Relaxed structures: I4/mcm Mo5Si3(101) on Fm-3m LaMg3(110)

3 cells of Mo5Si3(101) on 4 of LaMg3(110), with [10-1] along [1-10]; the film is strained by +3.4% and −2.2% in the plane and −0.1% along its normal. The learned potential PET-MAD placed the film on the substrate, for up to three pairs of terminations. DFT then relaxed up to 6 Å on each side of the interface, with the rest of the substrate held and the rest of the film rigid, and the same atoms of each slab alone.

The interface (20 La, 60 Mg, 90 Mo and 54 Si atoms), relaxed in r2SCAN+rVV10:
224
Lattice="-10.5636 0 0 -5.2818 -14.9391 0 0 0 38.4" pbc="T T F"
Mg -13.213 -12.986 7.028
Mg -7.931 -12.986 7.028
Mg -13.212 -9.426 7.025
Mg -7.93 -9.426 7.025
Mg -7.931 -5.517 7.028
Mg -2.649 -5.517 7.028
Mg -7.93 -1.957 7.025
Mg -2.648 -1.957 7.025
La -10.573 -7.473 7.181
La -5.291 -7.473 7.181
La -5.291 -0.003 7.181
La -0.009 -0.003 7.181
Mg -10.569 -11.207 7.363
Mg -5.287 -11.207 7.363
Mg -10.569 -3.737 7.363
Mg -5.287 -3.737 7.363
La -13.207 -11.202 9.711
La -7.925 -11.202 9.711
Mg -7.925 -7.473 9.725
Mg -2.643 -7.473 9.725
La -7.925 -3.732 9.711
La -2.643 -3.732 9.711
Mg -7.925 -0.004 9.725
Mg -2.643 -0.004 9.725
Mg -10.565 -13.093 9.798
Mg -5.283 -13.093 9.798
Mg -10.565 -9.317 9.799
Mg -5.283 -9.317 9.799
Mg -10.565 -5.623 9.798
Mg -5.283 -5.623 9.798
Mg -10.565 -1.847 9.799
Mg -5.283 -1.847 9.799
Mg -13.204 -13.072 12.373
Mg -7.923 -13.072 12.373
Mg -10.564 -11.204 12.373
Mg -5.282 -11.204 12.373
Mg -13.204 -9.337 12.373
Mg -7.923 -9.337 12.373
La -10.564 -7.47 12.373
La -5.282 -7.47 12.373
Mg -7.923 -5.602 12.373
Mg -2.641 -5.602 12.373
Mg -10.564 -3.735 12.373
Mg -5.282 -3.735 12.373
Mg -7.923 -1.867 12.373
Mg -2.641 -1.867 12.373
La -5.282 0 12.373
La 0 0 12.373
Mg -13.305 -14.923 14.846
Mg -2.788 -0.006 14.89
La -13.213 -11.188 14.951
Mg -5.379 -9.339 15.015
Mg -13.184 -7.479 14.964
Mg -7.897 -7.493 14.99
Mg -5.362 -5.599 14.971
La -2.57 -3.734 14.987
Mg -5.253 -1.811 15.017
Mg -5.27 -13.124 15.078
Mg -10.547 -9.263 15.149
Mg -10.486 -5.711 15.09
Mg -10.786 -13.339 15.244
La -8.033 -11.414 15.231
La -8.016 -3.487 15.19
Mg -10.739 -1.478 15.367
Mg -5.597 -3.99 17.436
Mg -6.788 -14.093 17.543
Mg -6.651 -0.95 17.536
Mg -12.862 -9.383 17.614
Mg -7.628 -9.301 17.622
Mg -7.732 -5.635 17.579
Mg -2.255 -5.599 17.592
Mg -5.328 -10.874 17.706
Mg -10.307 -4.061 17.728
La -4.931 -7.405 17.816
Mg -10.35 -10.973 17.904
Mg -9.739 -13.743 17.958
La -10.182 -7.494 17.999
La -3.287 -2.244 18.007
La -13.862 -13.25 18.062
Mg -10.059 -1.333 18.209
Mo -7.645 -12.289 19.546
Mo -7.628 -2.833 19.461
Mo -12.981 -7.511 19.762
Si -7.09 -7.008 19.91
Si -12.176 -11.867 20.006
Mo -14.062 -10.13 20.015
Si -8.829 -10.092 20.041
Si -3.586 -5.228 19.951
Mo -8.826 -5.149 20.089
Mo -3.337 -0.279 20.065
Mo -11.576 -14.441 20.178
Mo -6.363 -9.514 20.204
Mo -11.715 -4.566 20.199
Si -1.51 -2.017 20.169
Si -8.655 -0.367 20.16
Mo -5.962 -4.552 20.319
Mo -5.834 -14.459 20.353
Si -5.354 -11.924 20.401
Mo -11.249 -9.455 20.434
Si -5.413 -1.929 20.446
Si -10.793 -6.878 20.759
Mo -9.871 -12.416 20.885
Mo -4.717 -7.468 21.025
Mo -9.862 -2.532 21.01
Mo -13.943 -13.014 21.602
Mo -8.71 -8.013 21.63
Mo -3.437 -3.088 21.574
Si -7.829 -13.572 21.901
Si -7.847 -3.631 22.018
Si -13.217 -8.617 22.082
Mo -7.408 -11.054 22.267
Mo -4.558 -10.272 22.259
Mo -2.178 -6.052 22.326
Si -4.557 -5.264 22.333
Mo -9.808 -5.216 22.343
Mo -7.367 -1.108 22.261
Mo -4.494 -0.273 22.26
Si -9.801 -10.257 22.354
Si -9.777 -0.291 22.352
Mo -12.263 -11.025 22.5
Mo -7.01 -6.047 22.499
Mo -1.667 -1.026 22.518
Si -11.746 -13.563 22.676
Si -6.518 -8.592 22.723
Si -11.795 -3.586 22.699
Mo -5.748 -12.974 23.108
Mo -5.723 -3.033 23.107
Mo -11.056 -8.008 23.157
Mo -9.729 -12.48 23.771
Mo -4.479 -7.491 23.794
Mo -9.736 -2.508 23.808
Si -14.23 -11.909 24.125
Si -3.653 -1.933 24.113
Si -8.959 -6.925 24.151
Mo -13.736 -14.415 24.417
Mo -8.474 -9.444 24.421
Mo -3.207 -4.444 24.435
Mo -5.609 -10.253 24.515
Si -10.896 -10.24 24.53
Mo -10.905 -5.26 24.533
Si -5.621 -5.247 24.523
Mo -5.604 -0.29 24.497
Si -0.322 -0.255 24.531
Mo -8.062 -14.434 24.631
Mo -13.354 -9.48 24.642
Mo -8.058 -4.478 24.643
Si -7.599 -11.897 24.902
Si -12.881 -6.917 24.902
Si -7.599 -1.938 24.902
Mo -12.071 -12.47 25.288
Mo -6.79 -7.491 25.288
Mo -1.508 -2.511 25.288
Mo -5.525 -12.976 25.943
Mo -10.806 -7.997 25.943
Mo -5.525 -3.017 25.943
Si -9.992 -13.544 26.326
Si -4.71 -8.564 26.326
Si -9.992 -3.584 26.326
Mo -9.549 -11.01 26.592
Mo -4.267 -6.03 26.592
Mo -9.549 -1.05 26.592
Si -11.991 -10.235 26.678
Mo -6.694 -10.219 26.696
Si -6.709 -5.255 26.678
Mo -11.976 -5.239 26.696
Mo -6.694 -0.259 26.696
Si -1.427 -0.276 26.678
Mo -14.414 -11.02 26.813
Mo -9.133 -6.04 26.813
Mo -3.851 -1.061 26.813
Si -13.938 -13.54 27.072
Si -8.657 -8.56 27.072
Si -3.375 -3.58 27.072
Mo -7.846 -12.971 27.463
Mo -13.128 -7.992 27.463
Mo -7.846 -3.012 27.463
Mo -11.878 -12.461 28.087
Mo -6.596 -7.481 28.087
Mo -1.314 -2.502 28.087
Si -5.78 -11.907 28.497
Si -11.062 -6.928 28.497
Si -5.78 -1.948 28.497
Mo -5.327 -14.475 28.709
Mo -10.608 -9.495 28.709
Mo -5.327 -4.516 28.709
Si -13.086 -10.23 28.846
Si -7.805 -5.25 28.846
Si -2.523 -0.271 28.846
Mo -7.775 -10.207 28.922
Mo -2.493 -5.227 28.922
Mo -7.775 -0.247 28.922
Mo -10.199 -14.44 28.979
Mo -4.917 -9.46 28.979
Mo -10.199 -4.481 28.979
Si -9.684 -11.915 29.138
Si -4.402 -6.935 29.138
Si -9.684 -1.956 29.138
Mo -14.192 -12.437 29.701
Mo -8.911 -7.458 29.701
Mo -3.629 -2.478 29.701
Mo -7.613 -13.028 30.251
Mo -12.895 -8.048 30.251
Mo -7.613 -3.069 30.251
Mo -11.633 -10.992 30.694
Mo -6.351 -6.012 30.694
Mo -1.069 -1.033 30.694
Si -12.202 -13.555 30.825
Si -6.92 -8.575 30.825
Si -1.639 -3.595 30.825
Mo -5.91 -10.961 30.96
Mo -11.191 -5.981 30.96
Mo -5.91 -1.001 30.96
Mo -8.86 -10.389 31.095
Mo -3.579 -5.409 31.095
Mo -8.86 -0.429 31.095
Si -5.35 -13.58 31.243
Si -14.054 -10.267 31.203
Si -10.632 -8.6 31.243
Si -8.772 -5.287 31.203
Si -5.35 -3.62 31.243
Si -3.49 -0.308 31.203
Mo -9.86 -12.911 31.478
Mo -4.579 -7.931 31.478
Mo -9.86 -2.952 31.478

The strained slab of I4/mcm Mo5Si3(101) alone (90 Mo and 54 Si atoms), relaxed in r2SCAN+rVV10:
144
Lattice="-10.5636 0 0 -5.2818 -14.9391 0 0 0 25.6" pbc="T T F"
Mo -7.772 -12.619 6.913
Mo -13.053 -7.639 6.913
Mo -7.772 -2.659 6.913
Si -12.258 -11.88 7.123
Si -6.976 -6.901 7.123
Si -1.694 -1.921 7.123
Si -8.805 -10.256 7.192
Si -3.523 -5.276 7.192
Si -8.805 -0.297 7.192
Mo -14.052 -10.065 7.251
Mo -8.77 -5.085 7.251
Mo -3.488 -0.105 7.251
Mo -11.648 -14.444 7.494
Mo -6.366 -9.464 7.494
Mo -11.648 -4.484 7.495
Si -5.452 -11.921 7.642
Si -10.734 -6.941 7.643
Si -5.452 -1.961 7.643
Mo -5.972 -14.508 7.694
Mo -11.254 -9.528 7.694
Mo -5.972 -4.549 7.694
Mo -9.996 -12.449 8.161
Mo -4.715 -7.469 8.161
Mo -9.996 -2.49 8.161
Mo -13.997 -13.063 8.704
Mo -8.716 -8.084 8.704
Mo -3.434 -3.104 8.704
Si -7.935 -13.611 9.26
Si -13.217 -8.631 9.26
Si -7.935 -3.651 9.26
Mo -7.422 -11.112 9.434
Mo -12.704 -6.132 9.434
Mo -7.422 -1.153 9.434
Mo -4.559 -10.283 9.459
Mo -9.841 -5.303 9.459
Mo -4.559 -0.324 9.459
Si -9.799 -10.263 9.558
Si -4.517 -5.283 9.558
Si -9.799 -0.303 9.559
Mo -12.287 -11.026 9.678
Mo -7.005 -6.046 9.678
Mo -1.723 -1.066 9.678
Si -11.824 -13.589 9.924
Si -6.543 -8.609 9.924
Si -11.824 -3.629 9.924
Mo -5.763 -12.995 10.311
Mo -11.045 -8.015 10.311
Mo -5.763 -3.035 10.311
Mo -9.777 -12.487 10.969
Mo -4.495 -7.507 10.969
Mo -9.777 -2.527 10.969
Si -14.248 -11.922 11.311
Si -8.966 -6.942 11.311
Si -3.685 -1.962 11.311
Mo -13.775 -14.432 11.606
Mo -8.493 -9.452 11.606
Mo -3.211 -4.472 11.606
Mo -5.635 -10.267 11.697
Si -10.924 -10.24 11.714
Mo -10.916 -5.287 11.697
Si -5.642 -5.26 11.713
Mo -5.635 -0.307 11.697
Si -0.36 -0.281 11.714
Mo -8.094 -14.461 11.834
Mo -13.375 -9.482 11.834
Mo -8.094 -4.502 11.834
Si -7.624 -11.915 12.088
Si -12.905 -6.936 12.088
Si -7.624 -1.956 12.088
Mo -12.096 -12.488 12.474
Mo -6.814 -7.509 12.474
Mo -1.532 -2.529 12.474
Mo -5.549 -12.995 13.129
Mo -10.831 -8.015 13.129
Mo -5.549 -3.035 13.129
Si -10.016 -13.562 13.512
Si -4.734 -8.582 13.512
Si -10.016 -3.603 13.512
Mo -9.573 -11.028 13.778
Mo -4.291 -6.048 13.778
Mo -9.573 -1.068 13.778
Si -12.015 -10.253 13.863
Mo -6.718 -10.237 13.882
Mo -12 -5.257 13.882
Si -6.733 -5.274 13.863
Mo -6.718 -0.277 13.882
Si -1.451 -0.294 13.863
Mo -14.439 -11.038 13.999
Mo -9.157 -6.059 13.999
Mo -3.875 -1.079 13.999
Si -13.963 -13.558 14.258
Si -8.681 -8.578 14.258
Si -3.399 -3.598 14.258
Mo -7.87 -12.989 14.648
Mo -13.152 -8.01 14.648
Mo -7.87 -3.03 14.648
Mo -11.902 -12.479 15.273
Mo -6.62 -7.499 15.273
Mo -1.339 -2.52 15.273
Si -5.804 -11.925 15.682
Si -11.086 -6.946 15.682
Si -5.804 -1.966 15.682
Mo -5.351 -14.493 15.894
Mo -10.633 -9.513 15.894
Mo -5.351 -4.534 15.894
Si -13.111 -10.248 16.032
Si -7.829 -5.268 16.032
Si -2.547 -0.289 16.032
Mo -7.799 -10.225 16.108
Mo -2.517 -5.245 16.108
Mo -7.799 -0.266 16.108
Mo -10.223 -14.458 16.164
Mo -4.941 -9.479 16.164
Mo -10.223 -4.499 16.164
Si -9.708 -11.933 16.324
Si -4.426 -6.953 16.324
Si -9.708 -1.974 16.324
Mo -14.217 -12.456 16.887
Mo -8.935 -7.476 16.887
Mo -3.653 -2.496 16.887
Mo -7.637 -13.046 17.437
Mo -12.919 -8.066 17.437
Mo -7.637 -3.087 17.437
Mo -11.657 -11.01 17.88
Mo -6.375 -6.03 17.88
Mo -1.093 -1.051 17.88
Si -12.227 -13.573 18.01
Si -6.945 -8.593 18.01
Si -1.663 -3.613 18.01
Mo -5.934 -10.979 18.146
Mo -11.216 -5.999 18.146
Mo -5.934 -1.019 18.146
Mo -8.884 -10.407 18.28
Mo -3.603 -5.427 18.28
Mo -8.884 -0.447 18.28
Si -5.375 -13.598 18.429
Si -14.078 -10.285 18.389
Si -10.656 -8.618 18.429
Si -8.796 -5.306 18.389
Si -5.375 -3.638 18.429
Si -3.515 -0.326 18.389
Mo -9.885 -12.929 18.664
Mo -4.603 -7.949 18.664
Mo -9.885 -2.97 18.664

The interface (20 La, 60 Mg, 90 Mo and 54 Si atoms), relaxed in r2SCAN+rVV10:
224
Lattice="-10.5636 0 0 -5.2818 -14.9391 0 0 0 38.4" pbc="T T F"
Mg -13.213 -12.986 6.821
Mg -7.931 -12.986 6.821
Mg -13.212 -9.426 6.817
Mg -7.93 -9.426 6.817
Mg -7.931 -5.517 6.821
Mg -2.649 -5.517 6.821
Mg -7.93 -1.957 6.817
Mg -2.648 -1.957 6.817
La -10.573 -7.473 6.973
La -5.291 -7.473 6.973
La -5.291 -0.003 6.973
La -0.009 -0.003 6.973
Mg -10.569 -11.207 7.155
Mg -5.287 -11.207 7.155
Mg -10.569 -3.737 7.155
Mg -5.287 -3.737 7.155
La -13.207 -11.202 9.503
La -7.925 -11.202 9.503
Mg -7.925 -7.473 9.518
Mg -2.643 -7.473 9.518
La -7.925 -3.732 9.503
La -2.643 -3.732 9.503
Mg -7.925 -0.004 9.518
Mg -2.643 -0.004 9.518
Mg -10.565 -13.093 9.591
Mg -5.283 -13.093 9.591
Mg -10.565 -9.317 9.591
Mg -5.283 -9.317 9.591
Mg -10.565 -5.623 9.591
Mg -5.283 -5.623 9.591
Mg -10.565 -1.847 9.591
Mg -5.283 -1.847 9.591
Mg -13.204 -13.072 12.165
Mg -7.923 -13.072 12.165
Mg -10.564 -11.204 12.165
Mg -5.282 -11.204 12.165
Mg -13.204 -9.337 12.165
Mg -7.923 -9.337 12.165
La -10.564 -7.47 12.165
La -5.282 -7.47 12.165
Mg -7.923 -5.602 12.165
Mg -2.641 -5.602 12.165
Mg -10.564 -3.735 12.165
Mg -5.282 -3.735 12.165
Mg -7.923 -1.867 12.165
Mg -2.641 -1.867 12.165
La -5.282 0 12.165
La 0 0 12.165
Mg -8.027 -14.891 14.627
Mg -13.188 -14.931 14.651
La -13.328 -11.35 14.739
Mg -5.359 -9.356 14.694
Mg -10.629 -13.12 14.808
Mg -5.435 -13.149 14.79
La -7.985 -11.26 14.773
Mg -13.226 -7.543 14.802
Mg -7.92 -7.458 14.791
La -7.975 -3.611 14.847
La -2.533 -3.613 14.813
Mg -5.242 -1.858 14.83
Mg -10.646 -9.409 14.867
Mg -10.556 -5.657 14.877
Mg -5.234 -5.486 14.878
Mg -10.558 -1.541 15.207
Mg -5.448 -10.915 17.301
Mg -2.534 -5.662 17.262
Mg -2.234 -1.022 17.343
Mg -13.079 -9.773 17.372
Mg -7.933 -9.489 17.356
Mg -7.788 -5.548 17.38
Mg -10.588 -11.378 17.486
La -5.309 -7.542 17.453
La -5.739 -0.003 17.529
Mg -10.655 -3.851 17.577
La -10.431 -7.644 17.654
La -14.762 -13.822 17.813
Mg -4.839 -3.574 17.817
Mg -8.07 -13.005 18.48
Mg -8.047 -2.835 18.657
Mg -2.799 -7.848 19.262
Si -12.612 -12.366 19.528
Si -7.512 -7.373 19.536
Si -2.108 -2.542 19.616
Si -9.169 -10.56 19.686
Mo -3.849 -10.61 19.707
Si -4.007 -5.624 19.698
Mo -3.793 -0.702 19.717
Mo -6.728 -9.839 19.85
Mo -9.225 -5.487 19.762
Mo -12.181 -14.915 19.884
Mo -12.095 -4.991 19.879
Si -9.259 -0.809 19.853
Mo -6.413 -4.99 20.042
Si -5.903 -12.367 20.105
Mo -11.641 -9.964 20.065
Mo -1.109 -0.083 20.067
Si -5.904 -2.364 20.165
Si -11.194 -7.332 20.42
Mo -10.344 -12.771 20.555
Mo -5.185 -7.816 20.709
Mo -10.414 -2.893 20.69
Mo -14.423 -13.407 21.255
Mo -9.116 -8.417 21.27
Mo -3.879 -3.47 21.261
Si -8.354 -13.959 21.54
Si -8.316 -3.974 21.555
Si -13.664 -9.021 21.651
Mo -7.871 -11.437 21.85
Mo -4.99 -10.669 21.898
Mo -2.645 -6.441 21.945
Mo -7.889 -1.469 21.95
Mo -4.985 -0.684 21.917
Si -10.253 -10.635 21.981
Mo -10.236 -5.618 21.999
Si -5.011 -5.626 22.002
Si -10.279 -0.665 22.035
Mo -12.709 -11.453 22.129
Mo -7.465 -6.437 22.142
Mo -2.17 -1.461 22.136
Si -12.207 -13.934 22.321
Si -6.96 -8.992 22.373
Si -1.692 -3.999 22.363
Mo -6.238 -13.356 22.719
Mo -6.234 -3.391 22.745
Mo -11.53 -8.402 22.776
Mo -10.195 -12.856 23.406
Mo -4.934 -7.878 23.439
Mo -10.201 -2.897 23.442
Si -14.706 -12.303 23.765
Si -9.434 -7.331 23.802
Si -4.148 -2.332 23.777
Mo -8.95 -9.841 24.049
Mo -14.222 -14.799 24.062
Mo -6.074 -10.64 24.148
Mo -3.679 -4.832 24.07
Mo -6.077 -0.657 24.148
Si -11.372 -10.632 24.161
Mo -11.372 -5.656 24.175
Si -6.102 -5.635 24.172
Si -0.812 -0.651 24.178
Mo -8.524 -14.832 24.25
Mo -13.819 -9.867 24.269
Mo -8.531 -4.861 24.271
Si -8.043 -12.279 24.52
Si -2.777 -7.308 24.544
Si -8.043 -2.315 24.546
Mo -12.551 -12.864 24.924
Mo -7.269 -7.884 24.924
Mo -1.987 -2.904 24.924
Mo -6.004 -13.37 25.579
Mo -11.285 -8.39 25.579
Mo -6.004 -3.41 25.579
Si -10.471 -13.937 25.962
Si -5.189 -8.957 25.962
Si -10.471 -3.978 25.962
Mo -10.028 -11.403 26.228
Mo -4.746 -6.423 26.228
Mo -10.028 -1.444 26.228
Si -12.46 -10.622 26.339
Mo -7.171 -10.62 26.34
Mo -12.453 -5.641 26.34
Si -7.178 -5.643 26.339
Mo -7.171 -0.661 26.34
Si -1.896 -0.663 26.339
Mo -4.326 -11.413 26.448
Mo -9.608 -6.433 26.448
Mo -4.326 -1.453 26.448
Si -14.402 -13.951 26.673
Si -9.12 -8.972 26.673
Si -3.838 -3.992 26.673
Mo -8.333 -13.372 27.09
Mo -3.052 -8.392 27.09
Mo -8.333 -3.412 27.09
Mo -12.357 -12.857 27.715
Mo -7.075 -7.877 27.715
Mo -1.793 -2.897 27.715
Si -6.275 -12.302 28.133
Si -11.557 -7.322 28.133
Si -6.275 -2.342 28.133
Mo -5.803 -14.869 28.368
Mo -11.084 -9.889 28.368
Mo -5.803 -4.909 28.368
Si -13.555 -10.639 28.506
Si -8.274 -5.66 28.506
Si -2.992 -0.68 28.506
Mo -10.68 -14.855 28.641
Mo -8.259 -10.608 28.563
Mo -5.398 -9.875 28.641
Mo -2.978 -5.628 28.563
Mo -10.68 -4.895 28.641
Mo -8.259 -0.648 28.563
Si -10.18 -12.31 28.794
Si -4.899 -7.33 28.794
Si -10.18 -2.35 28.794
Mo -14.664 -12.932 29.238
Mo -9.382 -7.953 29.238
Mo -4.101 -2.973 29.238
Mo -8.104 -13.383 29.859
Mo -13.385 -8.403 29.859
Mo -8.104 -3.424 29.859
Mo -12.179 -11.52 30.403
Mo -6.897 -6.54 30.403
Mo -1.615 -1.56 30.403
Si -12.604 -14.11 30.5
Si -7.323 -9.131 30.5
Si -2.041 -4.151 30.5
Mo -6.318 -11.488 30.655
Mo -11.6 -6.508 30.655
Mo -6.318 -1.528 30.655
Mo -9.364 -10.717 30.759
Mo -4.082 -5.737 30.759
Mo -9.364 -0.758 30.759
Si -3.977 -10.508 30.853
Si -9.259 -5.528 30.853
Si -3.977 -0.548 30.853
Si -5.987 -14.076 31.031
Si -11.269 -9.097 31.031
Si -5.987 -4.117 31.031
Mo -10.384 -13.197 31.187
Mo -5.103 -8.217 31.187
Mo -10.384 -3.237 31.187
Mo -14.469 -12.852 31.658
Mo -9.187 -7.872 31.658
Mo -3.906 -2.893 31.658

The strained slab of I4/mcm Mo5Si3(101) alone (90 Mo and 54 Si atoms), relaxed in r2SCAN+rVV10:
144
Lattice="-10.5636 0 0 -5.2818 -14.9391 0 0 0 25.6" pbc="T T F"
Si -12.654 -12.381 6.746
Si -7.372 -7.401 6.746
Si -2.09 -2.422 6.746
Si -9.19 -10.693 6.933
Si -3.909 -5.713 6.933
Si -9.19 -0.734 6.933
Mo -3.93 -10.674 6.985
Mo -9.212 -5.694 6.985
Mo -3.93 -0.715 6.985
Mo -12.037 -14.855 7.132
Mo -6.755 -9.875 7.132
Mo -12.037 -4.896 7.132
Si -6.013 -12.423 7.311
Mo -11.694 -10.043 7.295
Si -11.295 -7.444 7.311
Mo -6.412 -5.063 7.295
Si -6.013 -2.464 7.311
Mo -1.131 -0.084 7.295
Mo -10.436 -12.806 7.871
Mo -5.154 -7.826 7.871
Mo -10.436 -2.847 7.871
Mo -14.441 -13.412 8.334
Mo -9.159 -8.432 8.334
Mo -3.877 -3.453 8.334
Si -8.345 -13.955 8.667
Si -13.627 -8.975 8.667
Si -8.345 -3.995 8.667
Mo -7.881 -11.441 9.094
Mo -4.984 -10.681 9.085
Mo -2.599 -6.461 9.094
Mo -10.265 -5.702 9.085
Mo -7.881 -1.481 9.094
Mo -4.983 -0.722 9.085
Si -10.253 -10.614 9.176
Si -4.971 -5.635 9.176
Si -10.253 -0.655 9.176
Mo -12.716 -11.42 9.301
Mo -7.434 -6.44 9.301
Mo -2.152 -1.46 9.301
Si -12.269 -13.956 9.546
Si -6.987 -8.976 9.546
Si -1.705 -3.996 9.546
Mo -6.241 -13.384 9.894
Mo -11.523 -8.404 9.894
Mo -6.241 -3.425 9.894
Mo -10.199 -12.886 10.581
Mo -4.918 -7.907 10.581
Mo -10.199 -2.927 10.581
Si -14.713 -12.317 10.942
Si -9.431 -7.337 10.942
Si -4.149 -2.357 10.942
Mo -14.229 -14.806 11.219
Mo -8.947 -9.827 11.219
Mo -3.665 -4.847 11.219
Si -11.37 -10.634 11.338
Mo -6.078 -10.647 11.332
Mo -11.36 -5.667 11.332
Si -6.088 -5.654 11.338
Mo -6.078 -0.688 11.332
Si -0.807 -0.675 11.338
Mo -8.533 -14.848 11.424
Mo -13.814 -9.869 11.424
Mo -8.533 -4.889 11.424
Si -8.044 -12.297 11.699
Si -2.763 -7.317 11.699
Si -8.044 -2.338 11.699
Mo -12.546 -12.882 12.089
Mo -7.264 -7.902 12.089
Mo -1.982 -2.923 12.089
Mo -5.999 -13.388 12.743
Mo -11.281 -8.409 12.743
Mo -5.999 -3.429 12.743
Si -10.466 -13.956 13.127
Si -5.184 -8.976 13.127
Si -10.466 -3.996 13.127
Mo -10.023 -11.421 13.392
Mo -4.741 -6.442 13.392
Mo -10.023 -1.462 13.392
Si -12.455 -10.641 13.504
Mo -7.166 -10.639 13.505
Mo -12.448 -5.659 13.505
Si -7.173 -5.661 13.504
Mo -7.166 -0.679 13.505
Si -1.892 -0.681 13.504
Mo -4.322 -11.431 13.612
Mo -9.603 -6.452 13.612
Mo -4.322 -1.472 13.612
Si -14.397 -13.97 13.838
Si -9.115 -8.99 13.838
Si -3.833 -4.01 13.838
Mo -8.329 -13.39 14.254
Mo -3.047 -8.41 14.254
Mo -8.329 -3.431 14.254
Mo -12.352 -12.875 14.879
Mo -7.07 -7.895 14.879
Mo -1.788 -2.916 14.879
Si -6.27 -12.32 15.297
Si -11.552 -7.341 15.297
Si -6.27 -2.361 15.297
Mo -5.798 -14.887 15.533
Mo -11.079 -9.908 15.533
Mo -5.798 -4.928 15.533
Si -13.551 -10.658 15.671
Mo -8.255 -10.626 15.728
Si -8.269 -5.678 15.671
Mo -2.973 -5.646 15.728
Mo -8.255 -0.667 15.728
Si -2.987 -0.698 15.671
Mo -10.675 -14.873 15.806
Mo -5.393 -9.893 15.806
Mo -10.675 -4.914 15.806
Si -10.175 -12.328 15.958
Si -4.894 -7.348 15.958
Si -10.175 -2.369 15.958
Mo -14.659 -12.951 16.403
Mo -9.377 -7.971 16.403
Mo -4.096 -2.991 16.403
Mo -8.099 -13.401 17.023
Mo -13.381 -8.422 17.023
Mo -8.099 -3.442 17.023
Mo -12.174 -11.538 17.567
Mo -6.892 -6.559 17.567
Mo -1.61 -1.579 17.567
Si -12.6 -14.129 17.664
Si -7.318 -9.149 17.664
Si -2.036 -4.169 17.664
Mo -6.313 -11.506 17.82
Mo -11.595 -6.527 17.82
Mo -6.313 -1.547 17.82
Mo -9.359 -10.736 17.923
Mo -4.077 -5.756 17.923
Mo -9.359 -0.776 17.923
Si -3.972 -10.526 18.017
Si -9.254 -5.546 18.017
Si -3.972 -0.567 18.017
Si -5.982 -14.095 18.196
Si -11.264 -9.115 18.196
Si -5.982 -4.135 18.196
Mo -10.38 -13.215 18.351
Mo -5.098 -8.235 18.351
Mo -10.38 -3.256 18.351
Mo -14.464 -12.87 18.823
Mo -9.183 -7.891 18.823
Mo -3.901 -2.911 18.823
